Relaxed point defects in P2S3SeBr2Zn8 (P-4)

Each is one defect in a periodic cell, named by the atoms that it adds and removes. Nearby atoms may have rearranged, and its site needn't be the most stable one. Unless it was free, the lattice is the bulk crystal's, which may come from another functional.

Zn in place of one P atom (Br8P7S12Se4Zn33, charge -2, atomic moments summing to 0.5 μB), loosely relaxed in r2SCAN:
64
Lattice="-11.201 0 0 0 -11.201 0 -5.6005 -5.6005 11.0694" pbc="T T T"
P -11.207 -11.215 0.047
P -11.188 -5.516 0
Se -2.8 -2.795 0.025
P -5.616 -0.011 0.013
Zn -4.402 -9.739 1.241
Zn -6.757 -7.088 1.224
Zn -1.168 -7.032 1.184
Zn -4.459 -4.109 1.248
Zn -10.049 -9.701 1.302
Zn -10.107 -4.025 1.329
Zn -6.814 -1.468 1.274
Zn -1.158 -1.493 1.362
Br -2.88 -11.234 2.736
Br -8.339 -11.113 2.697
S -5.556 -8.377 2.743
S -11.209 -8.279 2.729
Br -8.394 -5.573 2.769
Br -2.814 -5.6 2.758
S -5.653 -2.818 2.782
S -11.154 -2.725 2.902
Zn -6.766 -9.704 4.232
Zn -4.399 -12.74 4.295
Zn -9.969 -7.122 4.336
Zn -4.459 -7.05 4.311
Zn -12.372 -4.068 4.33
Zn -6.85 -4.097 4.321
Zn -12.44 -9.392 4.401
Zn -10.03 -12.639 4.965
S -8.279 -8.346 5.414
P -5.596 -11.215 5.508
P -5.662 -5.587 5.545
S -2.925 -2.963 5.453
S -2.94 -8.249 5.56
P -11.206 -5.623 5.554
Zn -11.471 -10.974 5.666
S -8.327 -2.908 5.664
Zn -9.364 -10.276 6.243
Zn -12.656 -12.701 6.552
Zn -3.999 -10.038 6.666
Zn -7.072 -12.45 6.777
Zn -7.099 -6.859 6.758
Zn -12.724 -6.823 6.791
Zn -9.669 -4.46 6.79
Zn -4.139 -4.436 6.764
S -13.996 -11.265 8.226
Br -5.576 -14.024 8.33
S -8.338 -11.196 8.269
Br -5.59 -8.399 8.269
Br -11.272 -8.342 8.319
S -8.399 -5.689 8.307
S -14.031 -5.586 8.3
Br -11.155 -14.123 8.377
Zn -12.693 -10.041 9.708
Zn -7.101 -15.69 9.828
Zn -12.705 -15.639 9.837
Zn -15.293 -12.271 9.819
Zn -9.698 -12.323 9.761
Zn -7.092 -10.014 9.79
Zn -15.319 -6.77 9.843
Zn -9.782 -6.824 9.81
Se -8.393 -13.992 11.028
P -11.213 -11.187 11.026
Se -14.028 -13.977 11.062
Se -14.011 -8.427 11.065

Se in place of one P atom (Br16P15S24Se9Zn64, charge +1), relaxed in r2SCAN:
128
Lattice="0 11.201 -11.0694 11.201 0 -11.0694 -11.201 0 -11.0694" pbc="T T T"
S -0.005 8.405 -30.402
Br 2.778 11.187 -30.397
Zn 1.336 9.595 -28.959
Zn 1.519 6.79 -26.474
Zn 4.117 9.976 -26.455
Zn -1.605 9.855 -26.377
Br -0.013 8.42 -24.954
S 2.795 11.192 -24.945
Zn 1.484 4.439 -23.408
Zn -1.512 6.734 -23.388
Zn 4.109 6.756 -23.403
Zn -4.116 10.032 -23.393
Zn 1.494 10.051 -23.37
Zn 7.099 10.053 -23.407
P -5.601 5.602 -22.137
P 0.003 5.602 -22.135
P 5.6 5.601 -22.135
Se -2.797 8.399 -22.142
Se 2.801 8.401 -22.141
P 5.602 11.199 -22.137
Zn 1.156 1.495 -20.902
Zn -1.174 4.117 -20.879
Zn 4.441 4.109 -20.869
Zn -4.436 7.086 -20.87
Zn 1.157 7.095 -20.865
Zn 6.763 7.092 -20.87
Zn -6.74 9.688 -20.886
Zn -1.167 9.71 -20.857
Zn 4.435 9.718 -20.865
Zn 10.047 9.708 -20.902
Br -2.783 0.013 -19.33
S -5.608 2.801 -19.329
S 0.005 2.794 -19.333
S 5.604 2.798 -19.334
Br -8.406 5.604 -19.341
Br -2.796 5.599 -19.341
Br 2.799 5.602 -19.347
Br 8.401 5.6 -19.347
S -5.594 8.396 -19.329
S 0 8.401 -19.329
S 5.595 8.397 -19.335
Br -2.805 11.199 -19.345
Zn -1.346 1.603 -17.898
Zn 4.41 1.513 -17.8
Zn -4.397 4.097 -17.817
Zn 1.219 4.114 -17.818
Zn 6.82 4.074 -17.795
Zn -6.808 7.101 -17.816
Zn -1.219 7.125 -17.798
Zn 4.379 7.117 -17.795
Zn 9.98 7.083 -17.82
Zn -4.378 9.679 -17.798
Zn 1.217 9.683 -17.798
Zn 6.786 9.678 -17.8
Se -0.003 0.001 -16.603
S -2.817 2.808 -16.587
S 2.805 2.811 -16.629
P -5.6 5.6 -16.597
P 0 5.605 -16.605
P 5.602 5.598 -16.61
S -8.387 8.392 -16.585
S -2.799 8.402 -16.608
S 2.799 8.399 -16.609
S 8.394 8.386 -16.63
P -5.594 11.198 -16.599
P 0.002 11.199 -16.603
Zn -4.118 1.224 -15.386
Zn 7.128 1.222 -15.409
Zn -7.121 4.376 -15.411
Zn -1.519 4.409 -15.403
Zn 4.099 4.391 -15.392
Zn 9.685 4.372 -15.407
Zn -4.077 6.824 -15.413
Zn 1.518 6.828 -15.408
Zn 7.103 6.809 -15.393
Zn -1.511 9.981 -15.406
Zn 4.074 9.979 -15.407
Zn 1.603 1.343 -15.307
S -2.797 0.005 -13.876
Br -5.603 2.8 -13.864
Br 0.011 2.782 -13.883
Br 5.597 2.795 -13.871
S -8.399 5.593 -13.874
S -2.802 5.606 -13.874
S 2.803 5.607 -13.883
S 8.399 5.593 -13.882
Br -5.6 8.401 -13.864
Br 0.001 8.398 -13.866
Br 5.602 8.406 -13.872
S 2.798 11.2 -13.88
Zn -7.096 1.151 -12.339
Zn -1.494 1.151 -12.302
Zn 4.117 1.17 -12.326
Zn 9.712 1.164 -12.348
Zn -4.107 4.447 -12.332
Zn 7.088 4.444 -12.336
Zn 1.514 4.47 -12.318
Zn -1.482 6.764 -12.339
Zn 4.116 6.76 -12.338
Zn 1.491 10.04 -12.346
P -5.603 0.003 -11.067
Se -8.399 2.801 -11.077
Se -2.799 2.801 -11.071
Se 2.8 2.804 -11.073
Se 8.401 2.801 -11.08
P -0.002 5.601 -11.064
Se -2.799 8.403 -11.077
Se 2.803 8.403 -11.08
P -0.001 0 -11.05
Zn -4.434 1.484 -9.797
Zn 1.168 1.492 -9.791
Zn 6.741 1.515 -9.819
Zn -1.154 4.106 -9.796
Zn 4.438 4.116 -9.8
Zn 1.177 7.085 -9.809
Br 2.8 0.002 -8.278
S 0 2.796 -8.26
Zn -1.217 1.509 -6.73
Zn 4.374 1.513 -6.732
Zn 1.217 4.071 -6.729
P 5.595 -0.001 -5.53
S -2.798 2.798 -5.54
S 2.8 2.799 -5.541
P 0 5.594 -5.537
Zn 1.516 1.22 -4.34
S -2.797 0 -2.812
Br -0.002 2.802 -2.798
P 0 0.001 -0.014

S in place of one P atom (Br16P15S25Se8Zn64, charge +1), relaxed in r2SCAN:
128
Lattice="0 11.201 -11.0694 11.201 0 -11.0694 -11.201 0 -11.0694" pbc="T T T"
S 0.015 8.422 -30.411
Br -2.768 11.193 -30.45
Zn 1.22 9.683 -28.839
S -2.796 8.405 -27.673
Zn 1.515 6.824 -26.476
Zn -1.513 9.979 -26.462
Zn 4.086 9.988 -26.467
Br 0.001 8.397 -24.938
Zn 1.497 4.474 -23.395
Zn -1.488 6.766 -23.408
Zn 4.111 6.761 -23.404
Zn -4.102 10.043 -23.406
Zn 1.492 10.047 -23.402
Zn 7.063 10.048 -23.418
Se -2.785 2.789 -22.129
P -0.002 5.608 -22.132
P 5.6 5.6 -22.136
Se -8.414 8.412 -22.126
Se -2.801 8.399 -22.145
Se 2.803 8.4 -22.145
Zn -1.165 4.137 -20.859
Zn 4.439 4.112 -20.861
Zn -4.436 7.091 -20.872
Zn 1.166 7.095 -20.867
Zn 6.761 7.087 -20.858
Zn -6.734 9.705 -20.873
Zn -1.162 9.712 -20.871
Zn 4.433 9.712 -20.868
Zn 1.223 1.519 -20.822
Zn 9.978 9.678 -20.819
Br 2.769 0.01 -19.38
S -5.603 2.801 -19.328
S -0.015 2.778 -19.346
S 5.601 2.797 -19.334
Br -8.402 5.606 -19.345
Br -2.8 5.596 -19.346
Br 2.797 5.593 -19.35
Br 8.403 5.61 -19.349
S -5.598 8.397 -19.328
S -0.001 8.4 -19.335
S 5.599 8.401 -19.334
Zn -1.22 1.517 -17.772
Zn 4.394 1.534 -17.785
Zn -4.383 4.08 -17.796
Zn 1.223 4.079 -17.803
Zn 6.816 4.081 -17.799
Zn -6.817 7.115 -17.796
Zn -1.211 7.115 -17.806
Zn 4.384 7.113 -17.799
Zn 9.976 7.12 -17.799
Zn -4.381 9.686 -17.8
Zn 1.218 9.681 -17.811
Zn 6.804 9.664 -17.785
P 0.002 0.002 -16.591
S -2.801 2.799 -16.602
S 2.797 2.8 -16.606
P -5.598 5.6 -16.602
P 0.003 5.597 -16.607
P 5.603 5.6 -16.604
S -8.396 8.404 -16.602
S -2.797 8.397 -16.613
S 2.799 8.403 -16.613
P 0.001 11.2 -16.613
P 5.599 11.199 -16.599
Zn -4.08 1.214 -15.404
Zn 1.519 1.227 -15.396
Zn 7.124 1.227 -15.407
Zn -7.116 4.381 -15.407
Zn -1.508 4.378 -15.402
Zn 4.086 4.383 -15.408
Zn 9.667 4.391 -15.422
Zn -4.079 6.82 -15.41
Zn 1.534 6.812 -15.422
Zn 7.119 6.821 -15.41
Zn -1.517 9.977 -15.433
Zn 4.081 9.974 -15.406
S -2.799 0 -13.876
S 2.801 0.002 -13.876
Br -5.605 2.798 -13.866
Br 0.001 2.805 -13.867
Br 5.608 2.798 -13.864
S -8.399 5.601 -13.88
S -2.799 5.6 -13.88
S 2.798 5.6 -13.878
S 8.405 5.602 -13.878
Br -5.595 8.403 -13.866
Br 5.592 8.405 -13.863
S -2.778 11.188 -13.867
Br 0.01 8.432 -13.831
Zn 9.685 1.219 -12.385
Zn 7.088 4.448 -12.35
Zn 4.115 6.758 -12.351
Zn 1.523 9.982 -12.383
Zn -7.06 1.155 -12.349
Zn -1.489 1.16 -12.334
Zn 4.107 1.163 -12.338
Zn -4.107 4.444 -12.333
Zn 1.492 4.441 -12.337
Zn -1.495 6.731 -12.325
P -5.593 -0.001 -11.068
P 0 0.001 -11.067
P 5.593 0.002 -11.068
Se -8.413 2.781 -11.093
Se -2.802 2.804 -11.074
Se 2.804 2.805 -11.076
P 0.002 5.595 -11.062
P 5.601 5.601 -11.069
Se -2.789 8.42 -11.091
S 0 11.2 -11.07
Zn -4.432 1.49 -9.799
Zn 1.164 1.49 -9.802
Zn 6.736 1.496 -9.804
Zn -1.164 4.106 -9.797
Zn 4.438 4.111 -9.802
Zn 1.163 7.064 -9.785
Br -2.805 0.001 -8.274
Br 2.802 0.001 -8.274
S 0 2.799 -8.265
Zn -1.22 1.513 -6.744
Zn 4.378 1.509 -6.732
Zn 1.21 4.079 -6.734
P -5.596 0.001 -5.53
S -2.797 2.796 -5.545
S 2.799 2.803 -5.542
P 0 5.602 -5.537
Zn 1.518 1.222 -4.364
S 2.78 0.012 -2.797
Br -0.01 2.769 -2.762

P in place of one S atom (Br16P17S23Se8Zn64, charge -1), relaxed in r2SCAN:
128
Lattice="0 11.201 -11.0694 11.201 0 -11.0694 -11.201 0 -11.0694" pbc="T T T"
S -0.004 8.403 -30.398
Br -2.808 11.194 -30.416
Zn 1.215 9.703 -28.869
P -0.005 11.186 -27.637
Zn 1.525 6.825 -26.482
Zn -1.529 9.975 -26.473
Zn 4.097 10.003 -26.485
Br -0.002 8.39 -24.932
S 2.794 11.17 -24.942
Zn 1.497 4.444 -23.389
Zn -1.487 6.758 -23.402
Zn 4.118 6.762 -23.403
Zn -4.112 10.046 -23.402
Zn 1.498 10.042 -23.404
Zn 7.091 10.043 -23.407
Se 2.799 2.8 -22.125
P -0.002 5.601 -22.128
Se -2.8 8.402 -22.143
Se 2.805 8.399 -22.142
P -0.003 11.199 -22.141
P 5.597 11.199 -22.14
Zn -1.165 4.101 -20.868
Zn -4.437 7.086 -20.87
Zn 1.178 7.081 -20.855
Zn 6.766 7.09 -20.868
Zn -6.778 9.719 -20.858
Zn -1.162 9.714 -20.867
Zn 4.447 9.703 -20.871
Zn 10.035 9.711 -20.868
Zn 1.149 1.486 -20.839
Zn 4.447 4.114 -20.841
Br 2.813 5.643 -19.371
Br -8.416 11.16 -19.372
S -5.6 2.798 -19.335
S -0.03 2.802 -19.336
Br -8.402 5.599 -19.347
Br -2.811 5.599 -19.348
Br 8.408 5.612 -19.347
S -5.602 8.392 -19.338
S -0.001 8.403 -19.335
S 5.604 8.396 -19.33
Zn -1.195 1.501 -17.789
Zn -4.379 4.071 -17.794
Zn 6.792 4.095 -17.791
Zn -6.819 7.12 -17.796
Zn -1.224 7.123 -17.797
Zn 4.383 7.094 -17.802
Zn 9.983 7.118 -17.801
Zn -4.38 9.668 -17.801
Zn 1.217 9.674 -17.796
Zn 6.817 9.679 -17.802
Zn 4.348 1.572 -17.749
Zn 1.248 4.02 -17.741
S -2.798 2.796 -16.605
P 2.802 2.799 -16.603
S 8.397 2.803 -16.608
P -5.599 5.597 -16.604
P -0.011 5.602 -16.636
P 5.607 5.615 -16.569
S -8.399 8.401 -16.61
S -2.802 8.399 -16.604
S 2.797 8.396 -16.61
S 8.401 8.401 -16.616
P -5.589 11.196 -16.641
P 5.599 11.198 -16.602
Zn 1.574 1.25 -15.462
Zn 4.03 4.347 -15.461
Zn -4.078 1.22 -15.41
Zn 7.095 1.219 -15.409
Zn -7.115 4.38 -15.402
Zn -1.493 4.379 -15.403
Zn 9.676 4.381 -15.41
Zn -4.081 6.822 -15.406
Zn 1.506 6.796 -15.413
Zn 7.13 6.829 -15.406
Zn -1.52 9.98 -15.408
Zn 4.074 9.975 -15.413
S -2.806 -0.001 -13.872
Br -5.604 2.799 -13.865
S -8.4 5.6 -13.876
S -2.796 5.603 -13.882
S 2.807 5.628 -13.872
S 8.406 5.601 -13.872
Br -5.593 8.394 -13.866
Br -0.011 8.41 -13.866
Br 5.601 8.412 -13.863
S -2.804 11.197 -13.884
S 2.799 11.2 -13.876
Br -0.045 2.812 -13.837
Br 5.642 2.787 -13.839
Zn 4.114 1.147 -12.368
Zn 7.08 4.428 -12.35
Zn 1.486 4.455 -12.366
Zn 9.702 1.148 -12.336
Zn -7.097 1.157 -12.32
Zn -1.479 1.174 -12.348
Zn -4.1 4.455 -12.334
Zn -1.489 6.762 -12.339
Zn 4.103 6.76 -12.336
Zn 1.483 10.042 -12.333
P -5.6 -0.001 -11.059
P 11.196 0.002 -11.065
Se -2.796 2.806 -11.078
Se 2.801 2.801 -11.097
Se 8.398 2.796 -11.08
P -5.598 5.598 -11.064
P 0.002 5.603 -11.07
P 5.602 5.601 -11.073
Se -2.801 8.401 -11.077
Se 2.796 8.403 -11.074
Zn -4.434 1.499 -9.8
Zn 1.164 1.497 -9.816
Zn 6.766 1.484 -9.804
Zn -1.165 4.118 -9.802
Zn 4.438 4.103 -9.816
Zn 1.153 7.099 -9.802
Br -2.791 0.003 -8.28
Br 2.798 0.002 -8.278
S -5.572 2.796 -8.269
S -0.002 2.798 -8.266
Zn -1.224 1.522 -6.724
Zn 4.383 1.511 -6.735
Zn 1.215 4.08 -6.736
P 0.001 0.001 -5.535
S 2.801 2.799 -5.54
P 0.002 5.599 -5.534
Zn 1.516 1.221 -4.334
Br -0.001 2.802 -2.797

P in place of one Se atom (Br16P17S24Se7Zn64, charge -1), relaxed in r2SCAN:
128
Lattice="0 11.201 -11.0694 11.201 0 -11.0694 -11.201 0 -11.0694" pbc="T T T"
S 0.005 8.398 -30.394
Zn 1.241 9.701 -28.885
Zn 1.531 6.807 -26.459
Zn -1.511 9.988 -26.479
Zn 4.091 9.977 -26.48
Br 0.002 8.41 -24.94
Zn 4.115 6.717 -23.386
Zn -1.487 6.754 -23.406
Zn 1.499 10.045 -23.401
Zn 7.093 10.046 -23.405
Zn -4.109 10.054 -23.406
Zn 1.603 4.366 -23.287
P 0.018 5.602 -22.171
P -0.006 0.015 -22.102
P 5.605 5.584 -22.1
Se -2.8 8.403 -22.148
Se 2.805 8.402 -22.146
Zn 1.243 1.594 -20.991
Zn 4.364 3.998 -20.988
Zn -1.12 4.111 -20.888
Zn -4.436 7.091 -20.872
Zn 1.161 7.073 -20.868
Zn 6.76 7.09 -20.864
Zn -6.761 9.729 -20.87
Zn -1.162 9.71 -20.872
Zn 4.441 9.706 -20.875
Zn 10.041 9.711 -20.865
Br -2.802 5.603 -19.351
Br -2.81 0.002 -19.34
S -5.601 2.8 -19.328
S 0.002 2.788 -19.347
S 5.6 2.807 -19.345
Br -8.401 5.602 -19.345
Br 2.786 5.632 -19.334
Br 8.41 5.602 -19.34
S -5.599 8.4 -19.336
S -0.003 8.4 -19.335
S 5.595 8.402 -19.325
Br -8.388 11.174 -19.335
Zn -1.202 1.527 -17.817
Zn 4.389 1.507 -17.838
Zn -4.379 4.087 -17.795
Zn 1.212 4.088 -17.842
Zn 6.802 4.07 -17.816
Zn -6.812 7.122 -17.796
Zn -1.218 7.111 -17.803
Zn 4.358 7.096 -17.816
Zn 9.991 7.112 -17.795
Zn -4.384 9.684 -17.803
Zn 1.212 9.675 -17.798
Zn 6.811 9.684 -17.795
P -5.602 0.002 -16.595
P 0.004 0.002 -16.611
S -8.4 2.8 -16.587
S -2.796 2.799 -16.613
S 2.8 2.798 -16.631
P -11.196 5.597 -16.594
P -5.602 5.6 -16.6
P 0.003 5.595 -16.61
P 5.6 5.598 -16.611
S -8.401 8.398 -16.607
S -2.799 8.402 -16.612
S 2.801 8.403 -16.607
S 8.403 8.401 -16.609
Zn -4.1 1.244 -15.393
Zn 1.524 1.226 -15.421
Zn 7.123 1.217 -15.411
Zn -7.107 4.386 -15.369
Zn -1.521 4.385 -15.413
Zn 4.077 4.375 -15.424
Zn 9.705 4.355 -15.39
Zn -4.084 6.824 -15.409
Zn 1.513 6.824 -15.413
Zn 7.117 6.816 -15.412
Zn -1.512 9.98 -15.407
Zn 4.072 9.995 -15.389
S -2.796 0.006 -13.886
S 2.803 0.001 -13.884
Br -5.571 2.817 -13.877
Br 0.001 2.803 -13.867
Br 5.598 2.803 -13.868
S -8.406 5.599 -13.865
S -2.798 5.606 -13.881
S 2.802 5.6 -13.884
S 8.401 5.596 -13.886
Br -5.597 8.403 -13.863
Br -0.004 8.399 -13.865
Br 5.599 8.395 -13.872
S -2.799 11.197 -13.879
Zn -1.493 1.158 -12.332
Zn 4.111 1.159 -12.34
Zn 9.728 1.156 -12.34
Zn 1.494 4.449 -12.339
Zn 7.099 4.449 -12.33
Zn -4.123 4.455 -12.34
Zn -1.489 6.76 -12.337
Zn 4.108 6.761 -12.334
Zn 1.485 10.086 -12.32
Zn -7.196 1.242 -12.22
P -5.618 0.001 -11.101
P 0.003 0.002 -11.067
P 5.6 0.003 -11.068
P -8.4 2.801 -11.071
Se -2.799 2.801 -11.078
Se 2.801 2.803 -11.077
Se 8.401 2.804 -11.076
P 0.001 5.599 -11.068
P 5.598 5.6 -11.067
Se -2.8 8.401 -11.076
Se 2.796 8.402 -11.08
Zn -4.476 1.488 -9.818
Zn 1.163 1.491 -9.798
Zn 6.764 1.496 -9.804
Zn -1.162 4.105 -9.804
Zn 4.44 4.11 -9.797
Zn 1.161 7.097 -9.806
Br -2.799 -0.001 -8.281
Br 2.802 0.004 -8.277
S 0.002 2.798 -8.259
Zn -1.221 1.509 -6.726
Zn 4.379 1.523 -6.715
Zn 1.222 4.074 -6.716
P -5.599 0.002 -5.538
P 0.006 -0.001 -5.532
S -2.804 2.8 -5.543
Zn 1.512 1.213 -4.3
S 2.808 0.001 -2.795
Br -0.029 2.785 -2.808
